Relaxed structures from a DFT study of the etch step (*Ge)2(*GeH)GeH + H2(g) → (*Ge)(*GeH)GeH2 + *GeH (H2 breaking the Ge-Ge back bond) on Ge(100)-(2×1), with one H on each dimer atom

They can include metastable forms, forms that only their symmetry keeps from distorting, and reference structures, such as a clean host or a free molecule. Many lattices were held, and may come from another functional. Learned potentials proposed many of the starting structures, and made any amorphous part.

A slab (56 Ge and 26 H atoms), relaxed in r2SCAN+rVV10 with the first 32 atoms held:
82
Lattice="11.3135 0 0 0 11.3135 0 0 0 27.5" pbc="T T F"
H 3.677 0.849 6.007
H 9.331 0.846 6
H 4.808 1.98 6.007
H 10.467 1.982 6
H 0.846 3.674 6
H 6.505 3.677 6.007
H 1.982 4.811 6
H 7.637 4.808 6.007
H 3.674 6.503 6
H 9.334 6.505 6.007
H 4.811 7.639 6
H 10.465 7.637 6.007
H 0.849 9.334 6.007
H 6.503 9.331 6
H 1.98 10.465 6.007
H 7.639 10.467 6
Ge 2.828 0 6.937
Ge 8.485 0 6.937
Ge 0 2.828 6.937
Ge 5.657 2.828 6.937
Ge 2.828 5.657 6.937
Ge 8.485 5.657 6.937
Ge 0 8.485 6.937
Ge 5.657 8.485 6.937
Ge 1.414 1.414 8.352
Ge 7.071 1.414 8.352
Ge 4.243 4.243 8.352
Ge 9.899 4.243 8.352
Ge 1.414 7.071 8.352
Ge 7.071 7.071 8.352
Ge 4.243 9.899 8.352
Ge 9.899 9.899 8.352
Ge 11.294 0.02 9.762
Ge 2.808 2.849 9.764
Ge 8.51 2.803 9.764
Ge 0.026 5.631 9.762
Ge 5.637 5.676 9.763
Ge 2.852 8.461 9.765
Ge 8.466 8.505 9.764
Ge 5.682 11.288 9.761
Ge 4.245 1.41 11.091
Ge 7.072 4.238 11.093
Ge 9.903 7.067 11.092
Ge 1.416 9.898 11.094
Ge 9.903 1.411 11.264
Ge 1.418 4.241 11.265
Ge 4.243 7.065 11.265
Ge 7.071 9.894 11.263
Ge 5.661 2.82 12.46
Ge 8.491 5.648 12.456
Ge 0.006 8.478 12.46
Ge 2.834 11.309 12.459
Ge 0.007 2.823 12.727
Ge 2.834 5.649 12.734
Ge 5.66 8.477 12.727
Ge 8.488 11.308 12.724
Ge 1.504 1.329 14.021
Ge 6.995 1.488 14.02
Ge 4.331 4.15 14.022
Ge 9.825 4.318 14.019
Ge 7.157 6.978 14.013
Ge 1.338 7.149 14.026
Ge 9.985 9.814 14.016
Ge 4.167 9.976 14.021
Ge 5.135 0.521 15.285
Ge 3.368 2.288 15.289
Ge 7.963 3.351 15.282
Ge 6.198 5.116 15.277
Ge 10.783 6.184 15.283
Ge 9.015 7.95 15.276
Ge 2.3 9.018 15.285
Ge 0.532 10.782 15.28
H 5.516 0.141 16.735
H 2.989 2.663 16.74
H 8.34 2.974 16.734
H 5.825 5.498 16.722
H 11.152 5.805 16.737
H 8.629 8.331 16.725
H 2.679 8.651 16.738
H 0.149 11.165 16.729
H 3.183 5.565 16.855
H 2.484 5.775 17.01

A slab (56 Ge and 26 H atoms), relaxed in r2SCAN+rVV10 with the first 32 atoms held:
82
Lattice="11.3135 0 0 0 11.3135 0 0 0 27.5" pbc="T T F"
H 3.677 0.849 6.007
H 9.331 0.846 6
H 4.808 1.98 6.007
H 10.467 1.982 6
H 0.846 3.674 6
H 6.505 3.677 6.007
H 1.982 4.811 6
H 7.637 4.808 6.007
H 3.674 6.503 6
H 9.334 6.505 6.007
H 4.811 7.639 6
H 10.465 7.637 6.007
H 0.849 9.334 6.007
H 6.503 9.331 6
H 1.98 10.465 6.007
H 7.639 10.467 6
Ge 2.828 0 6.937
Ge 8.485 0 6.937
Ge 0 2.828 6.937
Ge 5.657 2.828 6.937
Ge 2.828 5.657 6.937
Ge 8.485 5.657 6.937
Ge 0 8.485 6.937
Ge 5.657 8.485 6.937
Ge 1.414 1.414 8.352
Ge 7.071 1.414 8.352
Ge 4.243 4.243 8.352
Ge 9.899 4.243 8.352
Ge 1.414 7.071 8.352
Ge 7.071 7.071 8.352
Ge 4.243 9.899 8.352
Ge 9.899 9.899 8.352
Ge 11.29 0.023 9.763
Ge 2.807 2.849 9.763
Ge 8.508 2.806 9.764
Ge 0.024 5.634 9.762
Ge 5.633 5.68 9.763
Ge 2.85 8.464 9.765
Ge 8.462 8.508 9.764
Ge 5.681 11.289 9.762
Ge 4.242 1.41 11.093
Ge 7.067 4.24 11.092
Ge 9.9 7.07 11.092
Ge 1.414 9.902 11.095
Ge 9.9 1.415 11.265
Ge 1.415 4.242 11.263
Ge 4.242 7.069 11.266
Ge 7.071 9.9 11.266
Ge 5.657 2.823 12.46
Ge 8.484 5.656 12.457
Ge 0.002 8.484 12.461
Ge 2.829 11.312 12.465
Ge 8.487 -0.001 12.729
Ge 0.002 2.827 12.728
Ge 2.83 5.653 12.73
Ge 5.657 8.484 12.729
Ge 1.495 1.332 14.026
Ge 6.99 1.493 14.023
Ge 4.326 4.154 14.02
Ge 9.819 4.325 14.018
Ge 7.154 6.985 14.018
Ge 1.334 7.15 14.023
Ge 9.982 9.816 14.024
Ge 4.163 9.98 14.027
Ge 5.129 0.529 15.29
Ge 3.36 2.297 15.29
Ge 7.957 3.358 15.28
Ge 6.189 5.123 15.277
Ge 10.783 6.186 15.285
Ge 9.013 7.953 15.285
Ge 2.298 9.014 15.288
Ge 0.53 10.782 15.29
H 5.511 0.149 16.74
H 2.98 2.681 16.739
H 8.339 2.98 16.731
H 5.809 5.504 16.721
H 11.164 5.804 16.735
H 8.629 8.333 16.734
H 2.68 8.633 16.738
H 0.149 11.164 16.74
H 3.219 5.634 21.602
H 2.518 5.875 21.658

A slab (56 Ge and 26 H atoms), relaxed in r2SCAN+rVV10 with the first 32 atoms held:
82
Lattice="11.3135 0 0 0 11.3135 0 0 0 27.5" pbc="T T F"
H 3.677 0.849 6.007
H 9.331 0.846 6
H 4.808 1.98 6.007
H 10.467 1.982 6
H 0.846 3.674 6
H 6.505 3.677 6.007
H 1.982 4.811 6
H 7.637 4.808 6.007
H 3.674 6.503 6
H 9.334 6.505 6.007
H 4.811 7.639 6
H 10.465 7.637 6.007
H 0.849 9.334 6.007
H 6.503 9.331 6
H 1.98 10.465 6.007
H 7.639 10.467 6
Ge 2.828 0 6.937
Ge 8.485 0 6.937
Ge 0 2.828 6.937
Ge 5.657 2.828 6.937
Ge 2.828 5.657 6.937
Ge 8.485 5.657 6.937
Ge 0 8.485 6.937
Ge 5.657 8.485 6.937
Ge 1.414 1.414 8.352
Ge 7.071 1.414 8.352
Ge 4.243 4.243 8.352
Ge 9.899 4.243 8.352
Ge 1.414 7.071 8.352
Ge 7.071 7.071 8.352
Ge 4.243 9.899 8.352
Ge 9.899 9.899 8.352
Ge 11.292 0.022 9.762
Ge 2.807 2.849 9.764
Ge 8.508 2.805 9.764
Ge 0.024 5.633 9.762
Ge 5.634 5.679 9.763
Ge 2.852 8.463 9.765
Ge 8.462 8.507 9.764
Ge 5.68 11.289 9.762
Ge 4.242 1.409 11.093
Ge 7.068 4.24 11.092
Ge 9.899 7.069 11.092
Ge 1.416 9.902 11.095
Ge 9.901 1.414 11.264
Ge 1.415 4.241 11.264
Ge 4.244 7.07 11.266
Ge 7.07 9.898 11.266
Ge 5.656 2.823 12.46
Ge 8.483 5.655 12.458
Ge 0.002 8.484 12.458
Ge 2.83 11.312 12.466
Ge 8.486 -0.001 12.726
Ge 0.001 2.827 12.728
Ge 2.83 5.654 12.729
Ge 5.657 8.483 12.733
Ge 1.495 1.332 14.025
Ge 6.99 1.493 14.022
Ge 4.327 4.156 14.019
Ge 9.818 4.324 14.019
Ge 7.152 6.984 14.021
Ge 1.333 7.151 14.021
Ge 9.982 9.817 14.02
Ge 4.162 9.979 14.031
Ge 5.127 0.532 15.289
Ge 3.359 2.299 15.287
Ge 7.956 3.356 15.282
Ge 6.188 5.12 15.28
Ge 10.783 6.187 15.283
Ge 9.015 7.953 15.28
Ge 2.295 9.013 15.29
Ge 0.529 10.782 15.288
H 5.511 0.164 16.742
H 2.981 2.684 16.737
H 8.336 2.978 16.733
H 5.808 5.492 16.725
H 11.163 5.806 16.733
H 8.643 8.335 16.731
H 2.665 8.63 16.742
H 0.146 11.163 16.737
H 5.896 8.759 16.872
H 5.416 8.204 17.002

A slab (56 Ge and 26 H atoms), relaxed in r2SCAN+rVV10 with the first 32 atoms held:
82
Lattice="11.3135 0 0 0 11.3135 0 0 0 27.5" pbc="T T F"
H 3.677 0.849 6.007
H 9.331 0.846 6
H 4.808 1.98 6.007
H 10.467 1.982 6
H 0.846 3.674 6
H 6.505 3.677 6.007
H 1.982 4.811 6
H 7.637 4.808 6.007
H 3.674 6.503 6
H 9.334 6.505 6.007
H 4.811 7.639 6
H 10.465 7.637 6.007
H 0.849 9.334 6.007
H 6.503 9.331 6
H 1.98 10.465 6.007
H 7.639 10.467 6
Ge 2.828 0 6.937
Ge 8.485 0 6.937
Ge 0 2.828 6.937
Ge 5.657 2.828 6.937
Ge 2.828 5.657 6.937
Ge 8.485 5.657 6.937
Ge 0 8.485 6.937
Ge 5.657 8.485 6.937
Ge 1.414 1.414 8.352
Ge 7.071 1.414 8.352
Ge 4.243 4.243 8.352
Ge 9.899 4.243 8.352
Ge 1.414 7.071 8.352
Ge 7.071 7.071 8.352
Ge 4.243 9.899 8.352
Ge 9.899 9.899 8.352
Ge 11.287 0.027 9.761
Ge 8.505 2.809 9.764
Ge 2.805 2.853 9.763
Ge 0.021 5.636 9.763
Ge 5.631 5.683 9.761
Ge 2.848 8.465 9.764
Ge 8.461 8.51 9.763
Ge 5.677 11.294 9.763
Ge 4.243 1.419 11.093
Ge 7.068 4.248 11.091
Ge 9.899 7.073 11.091
Ge 1.411 9.906 11.089
Ge 9.897 1.418 11.263
Ge 1.414 4.246 11.264
Ge 4.241 7.074 11.264
Ge 7.071 9.905 11.264
Ge 2.824 0.006 12.456
Ge 5.655 2.835 12.46
Ge 8.483 5.661 12.456
Ge 11.31 8.492 12.455
Ge 8.482 0.007 12.729
Ge 11.311 2.834 12.726
Ge 2.828 5.659 12.729
Ge 5.656 8.49 12.726
Ge 1.493 1.338 14.018
Ge 6.988 1.505 14.022
Ge 4.325 4.165 14.023
Ge 9.817 4.331 14.018
Ge 7.151 6.991 14.014
Ge 1.33 7.159 14.016
Ge 9.979 9.824 14.019
Ge 4.16 9.989 14.015
Ge 5.125 0.535 15.281
Ge 3.357 2.302 15.283
Ge 7.955 3.369 15.283
Ge 6.187 5.134 15.282
Ge 10.781 6.194 15.281
Ge 9.011 7.959 15.278
Ge 2.301 9.018 15.277
Ge 0.532 10.786 15.281
H 5.506 0.14 16.727
H 2.968 2.681 16.731
H 8.345 2.987 16.731
H 5.809 5.524 16.723
H 11.162 5.811 16.73
H 8.628 8.337 16.728
H 2.682 8.636 16.727
H 0.152 11.166 16.731
H 6.016 2.641 18.203
H 5.356 2.973 18.299

A slab (56 Ge and 26 H atoms), relaxed in r2SCAN+rVV10 with the first 32 atoms held:
82
Lattice="11.3135 0 0 0 11.3135 0 0 0 27.5" pbc="T T F"
H 3.677 0.849 6.007
H 9.331 0.846 6
H 4.808 1.98 6.007
H 10.467 1.982 6
H 0.846 3.674 6
H 6.505 3.677 6.007
H 1.982 4.811 6
H 7.637 4.808 6.007
H 3.674 6.503 6
H 9.334 6.505 6.007
H 4.811 7.639 6
H 10.465 7.637 6.007
H 0.849 9.334 6.007
H 6.503 9.331 6
H 1.98 10.465 6.007
H 7.639 10.467 6
Ge 2.828 0 6.937
Ge 8.485 0 6.937
Ge 0 2.828 6.937
Ge 5.657 2.828 6.937
Ge 2.828 5.657 6.937
Ge 8.485 5.657 6.937
Ge 0 8.485 6.937
Ge 5.657 8.485 6.937
Ge 1.414 1.414 8.352
Ge 7.071 1.414 8.352
Ge 4.243 4.243 8.352
Ge 9.899 4.243 8.352
Ge 1.414 7.071 8.352
Ge 7.071 7.071 8.352
Ge 4.243 9.899 8.352
Ge 9.899 9.899 8.352
Ge 11.291 0.022 9.762
Ge 2.807 2.849 9.763
Ge 8.509 2.805 9.764
Ge 0.025 5.633 9.762
Ge 5.635 5.678 9.763
Ge 2.851 8.463 9.766
Ge 8.464 8.506 9.764
Ge 5.681 11.288 9.761
Ge 4.242 1.407 11.092
Ge 7.07 4.239 11.093
Ge 9.901 7.068 11.093
Ge 1.414 9.9 11.095
Ge 9.9 1.411 11.265
Ge 1.415 4.239 11.264
Ge 4.241 7.066 11.266
Ge 7.069 9.896 11.265
Ge 5.66 2.818 12.458
Ge 8.487 5.652 12.459
Ge 0.002 8.483 12.463
Ge 2.83 11.31 12.465
Ge 0.002 2.824 12.729
Ge 2.83 5.65 12.731
Ge 5.659 8.477 12.73
Ge 8.487 11.308 12.727
Ge 1.498 1.329 14.026
Ge 6.992 1.488 14.022
Ge 4.331 4.151 14.017
Ge 9.822 4.322 14.022
Ge 7.155 6.98 14.021
Ge 1.334 7.148 14.025
Ge 9.983 9.815 14.025
Ge 4.164 9.975 14.025
Ge 5.131 0.523 15.289
Ge 3.365 2.294 15.286
Ge 7.958 3.352 15.281
Ge 6.19 5.117 15.282
Ge 10.784 6.185 15.289
Ge 9.014 7.951 15.287
Ge 2.3 9.01 15.289
Ge 0.532 10.779 15.291
H 5.514 0.146 16.739
H 2.986 2.681 16.735
H 8.344 2.969 16.729
H 5.805 5.503 16.722
H 11.166 5.802 16.738
H 8.631 8.332 16.736
H 2.683 8.629 16.739
H 0.151 11.162 16.74
H 7.339 3.964 19.206
H 6.922 4.532 19.444

A slab (56 Ge and 26 H atoms), relaxed in r2SCAN+rVV10 with the first 32 atoms held:
82
Lattice="11.3135 0 0 0 11.3135 0 0 0 27.5" pbc="T T F"
H 3.677 0.849 6.007
H 9.331 0.846 6
H 4.808 1.98 6.007
H 10.467 1.982 6
H 0.846 3.674 6
H 6.505 3.677 6.007
H 1.982 4.811 6
H 7.637 4.808 6.007
H 3.674 6.503 6
H 9.334 6.505 6.007
H 4.811 7.639 6
H 10.465 7.637 6.007
H 0.849 9.334 6.007
H 6.503 9.331 6
H 1.98 10.465 6.007
H 7.639 10.467 6
Ge 2.828 0 6.937
Ge 8.485 0 6.937
Ge 0 2.828 6.937
Ge 5.657 2.828 6.937
Ge 2.828 5.657 6.937
Ge 8.485 5.657 6.937
Ge 0 8.485 6.937
Ge 5.657 8.485 6.937
Ge 1.414 1.414 8.352
Ge 7.071 1.414 8.352
Ge 4.243 4.243 8.352
Ge 9.899 4.243 8.352
Ge 1.414 7.071 8.352
Ge 7.071 7.071 8.352
Ge 4.243 9.899 8.352
Ge 9.899 9.899 8.352
Ge 5.664 0.012 9.749
Ge 11.289 0.021 9.759
Ge 8.501 2.806 9.764
Ge 2.81 2.854 9.776
Ge 0.039 5.627 9.778
Ge 5.63 5.676 9.763
Ge 2.852 8.449 9.76
Ge 8.469 8.498 9.755
Ge 4.246 1.435 11.125
Ge 7.047 4.226 11.097
Ge 9.891 7.046 11.1
Ge 1.409 9.882 11.075
Ge 7.081 9.942 11.187
Ge 9.903 1.421 11.258
Ge 1.45 4.247 11.308
Ge 4.249 7.067 11.271
Ge 2.807 11.306 12.437
Ge 5.676 2.828 12.527
Ge 8.448 5.638 12.464
Ge 0.01 8.456 12.452
Ge 5.66 8.574 12.622
Ge 11.296 2.841 12.734
Ge 8.5 11.283 12.692
Ge 2.892 5.646 12.815
Ge 7.17 7.146 13.882
Ge 1.45 1.297 13.991
Ge 7.011 1.414 14.014
Ge 9.769 4.318 14.041
Ge 1.322 7.13 14.043
Ge 9.991 9.799 13.998
Ge 4.144 9.968 13.983
Ge 4.37 4.1 14.175
H 6.189 6.312 14.706
Ge 5.111 0.48 15.271
Ge 3.296 2.205 15.269
Ge 10.742 6.186 15.295
Ge 8.994 7.973 15.263
Ge 2.295 9.005 15.275
Ge 0.519 10.762 15.271
Ge 8.076 3.14 15.366
Ge 6.011 4.303 16.052
H 5.49 0.078 16.716
H 2.909 2.541 16.728
H 8.701 2.55 16.655
H 8.561 8.36 16.696
H 2.7 8.65 16.725
H 0.131 11.153 16.716
H 6.195 5.633 16.789
H 11.102 5.821 16.754
H 5.434 3.32 17.098
